Relaxed structures: P4/mmm TiAlN2(001) [rock salt (100)] on Cmcm CrB(010)

1 cell of TiAlN2(001) on 1 of CrB(010), with [010] along [001]; the film is strained by −0.6% and −0.9% in the plane and +0.9% along its normal. The learned potential PET-MAD placed the film on the substrate, for up to three pairs of terminations. DFT then relaxed up to 6 Å on each side of the interface, with the rest of the substrate held and the rest of the film rigid, and the same atoms of each slab alone.

The interface (3 Al, 6 B, 6 Cr, 6 N and 3 Ti atoms), relaxed in r2SCAN+rVV10:
24
Lattice="2.8986 0 0 0 2.9047 0 0 0 35.84" pbc="T T F"
Cr 2.173 2.903 6.771
B 0.725 1.45 7.202
B 2.174 1.452 8.287
Cr 0.726 0.002 8.933
Cr 2.175 1.453 10.537
B 0.725 0 11.159
B 2.174 0 12.176
Cr 0.725 1.452 12.802
Cr 2.174 0 14.432
B 0.725 1.452 15.059
B 2.174 1.452 16.076
Cr 0.725 0 16.682
Ti 2.174 1.453 18.47
N 0.725 0 18.704
Al 0.725 0 20.663
N 2.175 1.452 20.723
N 0.725 0 22.843
Ti 2.174 1.452 22.828
Al 0.725 0 24.941
N 2.174 1.452 24.941
N 0.724 0 27.032
Ti 2.174 1.452 27.036
Al 0.724 0.003 29.121
N 2.17 1.453 29.207

The slab of Cmcm CrB(010) alone (6 B and 6 Cr atoms), relaxed in r2SCAN+rVV10:
12
Lattice="2.8986 0 0 0 2.9047 0 0 0 23.04" pbc="T T F"
Cr 2.173 2.903 6.623
B 0.725 1.45 7.053
B 2.174 1.452 8.138
Cr 0.726 0.002 8.784
Cr 2.175 1.453 10.388
B 0.725 0 11.01
B 2.174 0 12.027
Cr 0.725 1.452 12.664
Cr 2.174 0 14.265
B 0.725 1.452 14.941
B 2.175 1.452 16.006
Cr 0.725 0 16.431

The strained slab of P4/mmm TiAlN2(001) [rock salt (100)] alone (3 Al, 6 N and 3 Ti atoms), relaxed in r2SCAN+rVV10:
12
Lattice="2.8986 0 0 0 2.9047 0 0 0 24" pbc="T T F"
Ti 2.174 1.451 6.732
N 0.725 2.903 6.691
N 2.174 1.451 8.785
Al 0.725 2.903 8.792
Ti 2.174 1.451 10.896
N 0.725 2.903 10.891
N 2.174 1.451 12.994
Al 0.725 2.903 12.994
Ti 2.174 1.451 15.089
N 0.724 2.903 15.084
Al 0.724 0.001 17.174
N 2.169 1.451 17.261
